Relaxed point defects in HfSn2O6 (Pmn21)

Each is one defect in a periodic cell, named by the atoms that it adds and removes. Nearby atoms may have rearranged, and its site needn't be the most stable one. Unless it was free, the lattice is the bulk crystal's, which may come from another functional.

One O vacancy (Hf12O71Sn24, charge +2), loosely relaxed in r2SCAN:
107
Lattice="0 0 9.5793 9.6177 0 0 0 14.3625 0" pbc="T T T"
Sn 0 3.626 0.001
Sn 3.206 3.634 0.006
Sn 6.412 3.633 0.006
Sn 3.197 8.38 0.003
Sn 6.421 8.38 0.003
O 1.602 2.692 0.941
O 4.809 2.697 0.947
O 8.016 2.692 0.941
O 4.809 7.471 0.927
O 1.575 12.145 0.949
O 8.041 12.146 0.949
O 4.809 12.191 0.936
O 1.547 7.521 0.959
O 8.071 7.52 0.958
O 0 0.265 1.449
O 0 5.1 1.442
O 3.193 5.108 1.442
O 6.425 5.107 1.442
O 3.207 0.253 1.457
O 6.411 0.253 1.457
O 3.179 9.833 1.492
O 6.438 9.832 1.491
Hf 1.606 1.196 2.378
Hf 4.809 1.199 2.387
Hf 8.011 1.196 2.378
Sn 1.598 5.994 2.405
Sn 4.809 5.998 2.385
Sn 8.021 5.994 2.405
Sn 4.809 10.727 2.378
Sn 1.738 10.881 2.523
Sn 7.878 10.881 2.523
O 0 2.1 3.339
O 3.2 2.113 3.332
O 6.419 2.113 3.332
O 0 6.925 3.322
O 3.204 6.936 3.298
O 6.415 6.937 3.298
O 0 11.603 3.257
O 3.304 11.732 3.38
O 6.313 11.732 3.381
O 1.607 4.527 3.846
O 4.809 4.523 3.822
O 8.012 4.527 3.845
O 1.58 9.309 3.806
O 8.039 9.309 3.806
O 1.601 14.038 3.836
O 8.017 14.038 3.836
O 4.809 9.304 3.862
O 4.809 14.115 3.898
Sn 0 3.575 4.755
Sn 3.213 3.591 4.761
Sn 6.405 3.591 4.761
Sn 0.001 8.357 4.789
Sn 3.211 8.358 4.779
Sn 6.407 8.358 4.779
Hf -0.001 13.208 4.832
Hf 3.22 13.217 4.853
Hf 6.397 13.217 4.853
O 1.61 2.671 5.726
O 4.809 2.66 5.714
O 8.008 2.671 5.726
O 1.609 7.431 5.68
O 4.809 7.44 5.711
O 8.009 7.431 5.679
O 1.595 12.2 5.697
O 8.022 12.2 5.698
O 4.809 12.248 5.776
O 0 5.022 6.205
O 3.242 5.047 6.232
O 6.376 5.047 6.233
O 0 0.287 6.261
O 3.199 0.303 6.291
O 6.418 0.303 6.291
O -0.001 9.785 6.265
O 3.191 9.801 6.252
O 6.427 9.801 6.252
Sn 1.627 5.921 7.103
Sn 7.992 5.921 7.103
Hf 1.606 1.239 7.219
Hf 4.809 1.242 7.218
Hf 8.011 1.239 7.219
Sn 4.809 6.015 7.198
Sn 4.809 10.737 7.171
Sn 1.596 10.756 7.168
Sn 8.021 10.756 7.168
O 0.001 6.843 7.976
O 3.169 6.935 8.098
O 6.45 6.935 8.097
O 0 11.7 8.089
O 3.197 11.66 8.115
O 6.421 11.66 8.115
O 0 2.137 8.153
O 3.207 2.148 8.156
O 6.411 2.148 8.156
O 1.602 4.541 8.63
O 8.016 4.542 8.63
O 4.809 14.053 8.647
O 4.809 4.562 8.652
O 1.549 9.346 8.721
O 4.809 9.316 8.672
O 8.07 9.348 8.723
O 1.607 14.057 8.656
O 8.011 14.056 8.656
Sn 0.001 8.192 9.389
Hf 3.217 13.14 9.57
Hf 6.402 13.139 9.57
Hf 0 13.161 9.565

One O vacancy (Hf12O71Sn24, charge +1, atomic moments summing to 0.7 μB), loosely relaxed in r2SCAN:
107
Lattice="0 0 9.5793 9.6177 0 0 0 14.3625 0" pbc="T T T"
Sn 0 3.618 0
Sn 3.207 3.624 0
Sn 6.411 3.624 0
Sn 3.206 8.377 0.001
Sn 6.413 8.377 0.001
O 1.604 2.687 0.938
O 4.809 2.689 0.941
O 8.014 2.687 0.938
O 4.809 7.45 0.92
O 1.582 12.187 0.928
O 4.808 12.214 0.943
O 8.035 12.188 0.929
O 1.577 7.495 0.956
O 8.042 7.496 0.957
O 0 0.281 1.452
O 3.205 0.27 1.458
O 6.412 0.271 1.457
O 0 5.084 1.45
O 3.197 5.085 1.451
O 6.421 5.085 1.452
O 3.206 9.822 1.474
O 6.412 9.824 1.473
Hf 1.605 1.202 2.389
Hf 4.809 1.201 2.392
Hf 8.012 1.202 2.388
Sn 1.6 5.992 2.402
Sn 4.809 5.993 2.385
Sn 8.018 5.992 2.402
Sn 4.809 10.746 2.392
Sn 1.642 10.788 2.429
Sn 7.975 10.79 2.431
O 0 2.12 3.341
O 3.204 2.124 3.338
O 6.414 2.124 3.338
O 0 6.913 3.327
O 3.208 6.924 3.31
O 6.411 6.924 3.31
O 0 11.663 3.308
O 3.221 11.696 3.336
O 6.396 11.696 3.337
O 4.809 4.529 3.836
O 1.588 9.288 3.836
O 8.031 9.289 3.837
O 1.601 14.064 3.848
O 8.017 14.064 3.847
O 1.605 4.531 3.851
O 8.013 4.531 3.851
O 4.81 9.308 3.87
O 4.809 14.083 3.867
Sn 0 3.592 4.77
Sn 3.211 3.602 4.773
Sn 6.406 3.602 4.773
Sn 0 8.354 4.796
Sn 3.209 8.361 4.784
Sn 6.41 8.361 4.784
Hf -0.001 13.191 4.817
Hf 3.209 13.178 4.813
Hf 6.408 13.179 4.814
O 1.607 2.678 5.725
O 4.809 2.667 5.717
O 8.01 2.678 5.725
O 1.607 7.431 5.702
O 4.809 7.441 5.715
O 8.011 7.43 5.702
O 1.598 12.215 5.717
O 4.809 12.225 5.738
O 8.019 12.215 5.717
O 0 5.041 6.232
O 3.225 5.052 6.247
O 6.393 5.052 6.247
O 0 0.291 6.256
O 3.203 0.291 6.262
O 6.415 0.292 6.262
O 0 9.794 6.27
O 3.194 9.808 6.254
O 6.424 9.807 6.256
Sn 1.615 5.953 7.144
Sn 8.003 5.953 7.144
Hf 1.607 1.226 7.203
Hf 4.809 1.22 7.198
Hf 8.01 1.226 7.203
Sn 4.809 6.005 7.192
Sn 4.809 10.741 7.169
Sn 1.599 10.759 7.173
Sn 8.019 10.759 7.173
O 0 2.138 8.142
O 3.21 2.144 8.141
O 6.408 2.144 8.141
O 0 6.888 8.053
O 3.184 6.927 8.106
O 6.435 6.928 8.106
O 0 11.703 8.094
O 3.205 11.677 8.109
O 6.412 11.678 8.109
O 1.602 4.539 8.637
O 8.017 4.539 8.637
O 1.61 14.075 8.646
O 4.809 14.064 8.644
O 8.008 14.074 8.646
O 4.809 4.554 8.651
O 1.579 9.343 8.701
O 4.809 9.307 8.654
O 8.041 9.346 8.705
Sn 0.001 8.285 9.485
Hf 3.21 13.146 9.575
Hf 6.408 13.146 9.575
Hf 0 13.167 9.568

One Hf vacancy (Hf11O72Sn24, charge -4), loosely relaxed in r2SCAN:
107
Lattice="0 0 9.5793 9.6177 0 0 0 14.3625 0" pbc="T T T"
Sn 3.21 8.361 0.009
Sn 6.41 8.361 0.009
Hf 3.098 13.141 0.022
Hf 6.521 13.141 0.023
O 1.615 2.715 0.923
O 4.809 2.711 0.925
O 8.004 2.715 0.924
O 1.598 7.397 0.902
O 4.81 7.377 0.887
O 8.021 7.397 0.902
O 4.809 12.214 0.955
O 1.81 12.149 1.053
O 7.809 12.149 1.054
O 3.227 0.329 1.457
O 6.392 0.33 1.455
O 0.001 0.396 1.487
O 0.001 5.047 1.473
O 3.207 5.055 1.47
O 6.411 5.055 1.47
O 3.229 9.714 1.533
O 6.39 9.714 1.533
O 0 9.751 1.513
Hf 1.562 1.151 2.335
Hf 8.057 1.15 2.335
Hf 4.81 1.213 2.399
Sn 1.604 5.983 2.393
Sn 4.81 5.982 2.399
Sn 8.015 5.983 2.393
Sn 1.604 10.76 2.392
Sn 4.81 10.78 2.369
Sn 8.015 10.76 2.392
O 0.002 2.172 3.346
O 3.211 2.162 3.332
O 6.409 2.161 3.332
O 0.001 6.923 3.305
O 3.21 6.931 3.307
O 6.409 6.931 3.307
O 0.001 11.627 3.398
O 3.233 11.609 3.427
O 6.386 11.608 3.428
O 1.606 9.279 3.844
O 8.014 9.279 3.844
O 1.607 14.059 3.838
O 4.81 14.05 3.815
O 8.013 14.058 3.837
O 1.609 4.574 3.872
O 4.81 4.565 3.874
O 8.01 4.574 3.871
O 4.81 9.298 3.867
Sn 0.001 3.596 4.787
Sn 3.208 3.58 4.793
Sn 6.411 3.58 4.793
Sn 0.001 8.376 4.77
Sn 3.208 8.398 4.779
Sn 6.411 8.398 4.779
Hf 0 13.153 4.794
Hf 3.206 13.162 4.791
Hf 6.412 13.162 4.791
O 1.605 2.723 5.727
O 4.809 2.704 5.733
O 8.015 2.723 5.727
O 1.613 7.42 5.681
O 4.81 7.443 5.702
O 8.006 7.42 5.681
O 1.615 12.243 5.731
O 8.004 12.243 5.732
O 4.81 12.257 5.768
O 0.001 0.318 6.199
O 3.23 0.352 6.161
O 6.39 0.353 6.16
O 0 5.078 6.249
O 0 9.776 6.223
O 3.208 5.071 6.253
O 6.41 5.07 6.253
O 3.192 9.815 6.262
O 6.426 9.815 6.262
Hf 4.81 1.146 7.238
Hf 1.601 1.157 7.224
Hf 8.019 1.156 7.223
Sn 1.603 6.001 7.168
Sn 4.81 5.998 7.167
Sn 8.015 6.001 7.168
Sn 1.575 10.792 7.223
Sn 4.81 10.759 7.187
Sn 8.044 10.792 7.223
O 0.001 2.184 8.104
O 3.23 2.223 8.078
O 6.391 2.222 8.078
O 0.001 6.941 8.086
O 3.207 6.93 8.091
O 6.412 6.93 8.09
O 0.001 11.597 8.104
O 3.222 11.641 8.121
O 6.397 11.64 8.122
O 1.819 14.164 8.537
O 7.8 14.161 8.534
O 4.81 9.274 8.65
O 4.81 14.074 8.63
O 1.598 4.585 8.658
O 4.81 4.602 8.67
O 8.021 4.585 8.658
O 1.621 9.259 8.653
O 7.999 9.258 8.652
Sn 0.001 3.599 9.565
Sn 3.209 3.617 9.556
Sn 6.41 3.616 9.556
Sn 0.001 8.388 9.578

One Hf vacancy (Hf11O72Sn24, charge -3, atomic moments summing to 0.8 μB), loosely relaxed in r2SCAN:
107
Lattice="0 0 9.5793 9.6177 0 0 0 14.3625 0" pbc="T T T"
Sn 0.001 8.368 0.001
Sn 3.209 8.361 0.005
Sn 6.41 8.361 0.005
Hf 3.122 13.155 0.018
Hf 6.503 13.152 0.02
O 1.613 2.71 0.923
O 4.809 2.701 0.924
O 8.005 2.709 0.923
O 1.6 7.404 0.903
O 4.809 7.386 0.888
O 8.018 7.404 0.903
O 1.808 12.141 1.038
O 7.818 12.139 1.036
O 4.81 12.211 0.952
O 3.225 0.32 1.456
O 6.394 0.319 1.457
O 0.002 0.386 1.497
O 0 5.05 1.472
O 3.206 5.056 1.471
O 6.412 5.056 1.471
O 3.224 9.722 1.526
O 6.394 9.721 1.527
O 0.002 9.758 1.5
Hf 1.564 1.158 2.338
Hf 8.057 1.158 2.338
Hf 4.81 1.217 2.403
Sn 1.603 5.984 2.395
Sn 4.809 5.984 2.396
Sn 8.015 5.984 2.395
Sn 1.602 10.741 2.396
Sn 8.017 10.741 2.396
Sn 4.81 10.774 2.368
O 3.213 2.156 3.337
O 6.407 2.156 3.337
O 0.001 6.929 3.308
O 3.209 6.933 3.304
O 6.41 6.933 3.305
O 0.002 2.167 3.351
O 0.001 11.633 3.382
O 3.221 11.623 3.404
O 6.398 11.622 3.406
O 4.81 14.047 3.822
O 1.611 14.057 3.841
O 8.009 14.056 3.841
O 1.609 4.572 3.872
O 4.81 4.565 3.872
O 8.01 4.572 3.872
O 1.601 9.286 3.86
O 4.809 9.306 3.869
O 8.019 9.285 3.859
Sn 0 3.601 4.783
Sn 3.21 3.586 4.79
Sn 6.409 3.585 4.79
Sn 0 8.373 4.787
Sn 3.209 8.389 4.778
Sn 6.409 8.389 4.778
Hf 0 13.161 4.774
Hf 3.208 13.164 4.792
Hf 6.411 13.164 4.793
O 1.605 2.717 5.727
O 4.809 2.702 5.737
O 8.014 2.717 5.726
O 1.61 7.429 5.693
O 4.809 7.443 5.703
O 8.008 7.43 5.693
O 1.601 12.243 5.746
O 8.019 12.242 5.746
O 4.809 12.246 5.76
O 0.001 0.315 6.204
O 3.228 0.344 6.169
O 6.391 0.345 6.168
O 0 5.074 6.25
O 0 9.8 6.247
O 3.208 5.069 6.254
O 6.41 5.069 6.254
O 3.199 9.814 6.257
O 6.42 9.814 6.256
Hf 1.6 1.175 7.206
Hf 4.811 1.159 7.229
Hf 8.018 1.173 7.208
Sn 1.603 5.994 7.169
Sn 4.809 5.997 7.169
Sn 8.015 5.994 7.169
Sn 1.599 10.779 7.209
Sn 4.81 10.756 7.186
Sn 8.021 10.779 7.209
O 0.001 2.17 8.107
O 3.222 2.203 8.09
O 6.398 2.204 8.09
O 0.001 6.938 8.085
O 3.204 6.934 8.09
O 6.414 6.933 8.09
O 0.002 11.645 8.125
O 3.221 11.646 8.12
O 6.399 11.646 8.12
O 1.812 14.14 8.524
O 7.811 14.142 8.528
O 4.81 14.071 8.626
O 1.599 4.576 8.656
O 4.809 4.591 8.666
O 8.02 4.576 8.656
O 1.607 9.281 8.658
O 4.81 9.282 8.652
O 8.012 9.281 8.658
Sn 0.001 3.601 9.567
Sn 3.209 3.616 9.561
Sn 6.409 3.617 9.562

One Sn vacancy (Hf12O72Sn23, charge -4), loosely relaxed in r2SCAN:
107
Lattice="0 0 9.5793 9.6177 0 0 0 14.3625 0" pbc="T T T"
Hf 0.001 13.187 0.008
Hf 3.206 13.152 0.033
Hf 6.414 13.152 0.033
O 4.81 2.698 0.932
O 1.619 7.477 0.909
O 4.81 7.474 0.921
O 8.002 7.477 0.909
O 1.592 12.192 0.939
O 4.81 12.167 0.929
O 8.029 12.192 0.939
O 1.857 2.585 1.024
O 7.761 2.584 1.023
O 3.237 0.199 1.513
O 6.383 0.198 1.514
O 0.001 0.26 1.467
O 0.002 5.108 1.496
O 3.229 5.104 1.456
O 6.392 5.104 1.456
O 0.001 9.799 1.47
O 3.204 9.812 1.47
O 6.416 9.811 1.47
Hf 1.603 1.277 2.348
Hf 8.017 1.276 2.348
Sn 1.573 5.946 2.341
Sn 8.049 5.947 2.341
Hf 4.81 1.257 2.362
Sn 4.811 5.996 2.387
Sn 1.6 10.741 2.401
Sn 4.81 10.741 2.403
Sn 8.02 10.741 2.401
O 3.189 6.925 3.303
O 6.432 6.925 3.303
O 0.002 6.962 3.343
O 0.001 11.666 3.328
O 3.208 11.67 3.326
O 6.412 11.67 3.326
O 0.001 2.115 3.384
O 3.235 2.069 3.431
O 6.385 2.069 3.431
O 4.81 4.51 3.824
O 1.605 14.039 3.846
O 8.015 14.039 3.846
O 4.81 14.055 3.85
O 1.623 4.52 3.855
O 7.997 4.52 3.855
O 1.607 9.316 3.89
O 4.81 9.293 3.862
O 8.014 9.316 3.889
Sn 0.001 3.623 4.781
Sn 3.211 3.603 4.792
Sn 6.409 3.603 4.792
Sn 0.002 8.344 4.814
Sn 3.202 8.345 4.788
Sn 6.419 8.345 4.788
Hf 0.001 13.201 4.788
Hf 3.201 13.201 4.785
Hf 6.419 13.201 4.785
O 1.602 2.699 5.748
O 8.018 2.699 5.748
O 4.81 7.448 5.696
O 1.614 7.45 5.739
O 8.006 7.451 5.739
O 1.606 12.201 5.72
O 4.81 12.211 5.722
O 8.014 12.201 5.72
O 4.81 2.694 5.757
O 0.001 0.261 6.235
O 3.201 0.259 6.248
O 6.418 0.259 6.248
O 0.001 5.122 6.181
O 3.236 5.125 6.168
O 6.383 5.125 6.168
O 0.001 9.814 6.26
O 3.211 9.813 6.252
O 6.409 9.813 6.252
Hf 4.81 1.178 7.18
Sn 1.605 5.955 7.205
Sn 4.81 5.985 7.181
Sn 8.015 5.956 7.205
Sn 1.604 10.764 7.168
Sn 4.81 10.767 7.163
Sn 8.016 10.764 7.168
Hf 1.559 1.281 7.267
Hf 8.06 1.281 7.267
O 3.235 7.008 8.046
O 6.385 7.008 8.046
O 0.001 2.011 8.131
O 3.245 2.1 8.122
O 6.375 2.1 8.121
O 0.002 6.985 8.052
O 0.001 11.699 8.106
O 3.207 11.682 8.114
O 6.413 11.682 8.114
O 1.735 4.574 8.56
O 4.81 4.553 8.634
O 7.885 4.574 8.56
O 1.601 9.342 8.658
O 8.02 9.342 8.658
O 4.81 9.359 8.672
O 1.626 14.044 8.657
O 4.811 14.04 8.656
O 7.995 14.044 8.658
Sn 3.149 3.636 9.546
Sn 6.47 3.636 9.545
Sn 0.002 8.354 9.562
Sn 3.209 8.381 9.558
Sn 6.412 8.381 9.558

One Sn vacancy (Hf12O72Sn23, charge -3, atomic moments summing to 0.8 μB), loosely relaxed in r2SCAN:
107
Lattice="0 0 9.5793 9.6177 0 0 0 14.3625 0" pbc="T T T"
Hf 0.002 13.185 0.006
Hf 3.208 13.153 0.028
Hf 6.414 13.153 0.028
O 4.806 2.692 0.944
O 1.608 7.462 0.904
O 4.811 7.466 0.916
O 8.012 7.46 0.902
O 1.594 12.195 0.937
O 4.812 12.171 0.928
O 8.028 12.196 0.937
O 1.838 2.596 1.027
O 7.781 2.599 1.025
O 3.222 5.103 1.449
O 6.396 5.104 1.449
O 3.234 0.205 1.509
O 6.387 0.208 1.508
O 0.001 0.263 1.467
O 9.615 5.076 1.481
O 0.001 9.801 1.472
O 3.204 9.808 1.472
O 6.418 9.808 1.472
Hf 4.809 1.236 2.376
Hf 1.604 1.266 2.352
Hf 8.018 1.266 2.351
Sn 1.592 5.966 2.35
Sn 4.809 5.999 2.385
Sn 8.026 5.968 2.354
Sn 1.602 10.748 2.4
Sn 4.811 10.744 2.401
Sn 8.02 10.749 2.4
O 0.002 6.942 3.323
O 3.196 6.927 3.306
O 6.424 6.928 3.306
O 0.002 11.665 3.33
O 3.21 11.668 3.327
O 6.413 11.669 3.327
O 0.001 2.118 3.382
O 3.235 2.077 3.426
O 6.387 2.076 3.424
O 1.611 4.53 3.845
O 4.811 4.527 3.834
O 8.009 4.53 3.847
O 1.608 14.042 3.847
O 8.014 14.043 3.846
O 1.608 9.307 3.877
O 4.81 9.292 3.862
O 8.016 9.307 3.877
O 4.811 14.054 3.851
Sn 0.002 3.613 4.788
Sn 3.211 3.602 4.787
Sn 6.41 3.599 4.786
Sn 0.003 8.354 4.796
Sn 3.206 8.352 4.789
Sn 6.415 8.355 4.788
Hf 0.002 13.198 4.786
Hf 3.202 13.195 4.789
Hf 6.42 13.196 4.79
O 1.605 2.708 5.747
O 8.016 2.707 5.747
O 1.609 7.446 5.724
O 4.812 7.436 5.698
O 8.012 7.449 5.721
O 1.606 12.203 5.721
O 4.811 12.21 5.725
O 8.016 12.203 5.721
O 4.81 2.704 5.756
O 0 0.265 6.231
O 3.207 0.268 6.245
O 6.415 0.27 6.246
O 0.001 5.115 6.196
O 3.223 5.107 6.194
O 6.399 5.103 6.2
O 0.002 9.808 6.258
O 3.211 9.808 6.255
O 6.411 9.809 6.255
Hf 4.81 1.181 7.176
Sn 1.603 5.979 7.192
Sn 4.809 5.983 7.188
Sn 8.019 5.986 7.188
Sn 1.605 10.765 7.166
Sn 4.811 10.765 7.165
Sn 8.017 10.765 7.166
Hf 1.559 1.27 7.26
Hf 8.062 1.274 7.262
O 0.003 2.028 8.116
O 3.236 2.124 8.115
O 6.382 2.122 8.117
O 0.001 6.972 8.069
O 3.226 6.99 8.06
O 6.395 6.991 8.057
O 0.002 11.693 8.109
O 3.208 11.679 8.115
O 6.414 11.68 8.115
O 1.7 4.583 8.59
O 4.808 4.551 8.645
O 7.895 4.57 8.564
O 1.604 9.333 8.654
O 4.811 9.345 8.666
O 8.018 9.333 8.653
O 1.626 14.048 8.654
O 7.997 14.049 8.654
O 4.811 14.053 8.655
Sn 3.158 3.615 9.563
Sn 6.449 3.611 9.569
Sn 0.002 8.375 9.56
Sn 3.209 8.384 9.561
Sn 6.412 8.384 9.561

One interstitial O atom (Hf12O73Sn24, charge -2), loosely relaxed in r2SCAN:
109
Lattice="0 0 9.5793 9.6177 0 0 0 14.3625 0" pbc="T T T"
Sn 6.418 8.349 0.015
Sn 3.224 8.355 0.012
Sn 9.614 8.356 0.013
Hf 0.012 13.127 0.061
Hf 3.211 13.126 0.06
O 1.611 2.659 0.934
O 4.802 2.652 0.919
O 8.04 2.653 0.919
O 1.61 7.434 0.931
O 4.818 7.404 0.934
O 8.021 7.404 0.934
O 4.866 12.24 0.895
O 7.976 12.238 0.893
O 1.612 12.176 0.976
O 6.421 0.269 1.401
O 0.065 0.235 1.542
O 3.16 0.238 1.538
O 0.01 5.029 1.452
O 3.214 5.03 1.452
O 6.421 5.029 1.45
O 3.24 9.817 1.464
O 6.42 9.799 1.49
O 9.599 9.817 1.464
Hf 4.827 1.139 2.358
Hf 8.015 1.14 2.358
Sn 4.824 5.934 2.404
Sn 8.02 5.933 2.404
Sn 1.611 5.961 2.37
Sn 1.61 10.71 2.384
Sn 4.854 10.825 2.392
Sn 7.986 10.824 2.39
Hf 1.612 1.233 2.462
O 6.422 2.154 3.221
O 0.01 6.889 3.313
O 3.214 6.888 3.313
O 6.422 6.91 3.295
O 0.019 11.674 3.315
O 3.202 11.673 3.316
O 3.255 2.131 3.354
O 9.589 2.132 3.352
O 6.421 11.724 3.399
O 1.613 4.522 3.835
O 1.612 9.274 3.847
O 4.807 9.307 3.847
O 8.033 9.306 3.845
O 4.846 4.501 3.871
O 7.997 4.502 3.872
O 4.818 14.041 3.859
O 8.023 14.045 3.862
O 1.613 14.082 3.901
Sn 6.42 8.374 4.747
Sn 0.014 3.621 4.791
Sn 3.213 3.621 4.792
Sn 0 8.355 4.772
Sn 3.222 8.354 4.773
Hf 0.003 13.133 4.788
Hf 3.221 13.133 4.788
Sn 6.42 3.416 4.852
Hf 6.42 13.35 5.037
O 6.416 1.043 5.602
O 1.613 2.661 5.706
O 4.826 7.432 5.694
O 8.014 7.432 5.694
O 1.61 7.458 5.71
O 1.612 12.187 5.732
O 8.038 12.204 5.749
O 8.127 2.794 5.846
O 4.804 12.203 5.751
O 4.716 2.802 5.855
O 9.608 0.249 6.242
O 3.234 0.251 6.24
O 6.422 5.029 6.243
O 0.035 5.111 6.231
O 3.188 5.115 6.23
O 6.421 9.791 6.239
O 0.011 9.797 6.252
O 3.209 9.796 6.254
Hf 4.894 1.117 7.129
Hf 7.95 1.118 7.129
Hf 1.613 1.182 7.209
Sn 1.61 6.014 7.193
Sn 4.827 5.964 7.16
Sn 8.017 5.964 7.161
Sn 1.61 10.741 7.192
Sn 4.818 10.714 7.181
Sn 8.023 10.715 7.181
O 6.425 13.896 7.211
O 0.012 2.124 8.092
O 3.21 2.123 8.094
O 6.422 2.124 8.135
O -0.001 6.916 8.113
O 3.224 6.915 8.112
O 6.421 6.906 8.099
O 0.001 11.653 8.133
O 3.221 11.653 8.132
O 6.42 11.505 8.216
O 1.612 4.54 8.644
O 4.818 4.539 8.65
O 8.023 4.539 8.65
O 4.814 9.251 8.644
O 8.025 9.251 8.644
O 1.612 14.037 8.647
O 1.611 9.283 8.663
O 4.643 14.227 8.808
O 8.2 14.232 8.813
Hf 6.422 13.274 9.303
Sn 0.007 3.569 9.539
Sn 3.216 3.568 9.539
Sn 6.42 3.574 9.565

One interstitial O atom (Hf12O73Sn24, charge -1, atomic moments summing to 0.9 μB), loosely relaxed in r2SCAN:
109
Lattice="0 0 9.5793 9.6177 0 0 0 14.3625 0" pbc="T T T"
Sn 0.004 8.361 0.008
Sn 3.219 8.361 0.008
Sn 6.419 8.358 0.013
Hf 0.012 13.127 0.061
Hf 3.211 13.127 0.06
O 1.611 2.653 0.925
O 4.81 2.653 0.931
O 8.03 2.654 0.931
O 1.611 7.436 0.93
O 4.818 7.417 0.924
O 8.023 7.418 0.924
O 4.87 12.242 0.922
O 7.972 12.241 0.922
O 1.612 12.186 0.977
O 6.421 0.286 1.436
O 0.045 0.252 1.531
O 3.178 0.252 1.529
O 0.01 5.034 1.452
O 3.212 5.034 1.452
O 6.421 5.03 1.455
O 3.235 9.818 1.46
O 6.421 9.805 1.489
O 9.607 9.818 1.46
Hf 1.612 1.225 2.446
Hf 4.82 1.16 2.391
Hf 8.022 1.161 2.391
Sn 1.611 5.966 2.378
Sn 4.82 5.958 2.388
Sn 8.022 5.957 2.388
Sn 1.611 10.71 2.387
Sn 4.84 10.794 2.39
Sn 8.004 10.794 2.39
O 6.421 2.129 3.328
O 0.009 6.899 3.309
O 3.214 6.899 3.309
O 6.421 6.911 3.298
O 0.021 11.67 3.313
O 3.204 11.669 3.313
O 3.242 2.133 3.362
O 9.601 2.134 3.362
O 6.422 11.7 3.386
O 1.612 4.524 3.848
O 4.814 14.021 3.843
O 8.028 14.024 3.845
O 4.825 4.53 3.86
O 8.016 4.529 3.861
O 1.612 9.28 3.856
O 4.811 9.306 3.855
O 8.031 9.305 3.854
O 1.613 14.075 3.885
Sn 0.012 3.617 4.801
Sn 3.213 3.618 4.801
Sn 6.419 3.57 4.812
Sn 0.004 8.354 4.779
Sn 3.22 8.354 4.779
Sn 6.42 8.37 4.761
Hf 0.011 13.126 4.78
Hf 3.214 13.126 4.78
Hf 6.421 13.203 4.92
O 6.417 0.89 5.639
O 1.612 2.663 5.723
O 1.611 7.441 5.708
O 4.823 7.435 5.703
O 8.018 7.435 5.703
O 1.612 12.19 5.734
O 4.792 12.173 5.724
O 8.051 12.173 5.723
O 4.772 2.771 5.802
O 8.068 2.769 5.799
O 3.227 0.252 6.24
O 9.614 0.251 6.24
O 0.022 5.092 6.247
O 3.201 5.093 6.247
O 6.421 5.068 6.249
O 0.015 9.792 6.263
O 3.207 9.793 6.263
O 6.421 9.797 6.252
Hf 4.855 1.135 7.141
Hf 7.985 1.135 7.139
O 6.424 13.923 7.064
Hf 1.611 1.181 7.21
Sn 1.61 6.002 7.191
Sn 4.821 5.982 7.178
Sn 8.021 5.982 7.179
Sn 1.61 10.742 7.193
Sn 4.814 10.718 7.184
Sn 8.027 10.719 7.184
O 3.225 2.119 8.094
O 6.421 2.102 8.125
O 9.617 2.12 8.094
O 0.005 6.917 8.115
O 3.218 6.916 8.114
O 6.421 6.914 8.11
O 0.001 11.667 8.134
O 3.222 11.667 8.133
O 6.42 11.597 8.168
O 1.612 4.525 8.639
O 4.821 4.53 8.646
O 8.019 4.529 8.645
O 1.612 9.294 8.666
O 4.819 9.276 8.655
O 8.022 9.275 8.656
O 1.612 14.05 8.66
O 4.682 14.193 8.79
O 8.16 14.195 8.791
Hf 6.421 13.26 9.411
Sn 0.004 3.574 9.548
Sn 3.218 3.574 9.549
Sn 6.419 3.572 9.563
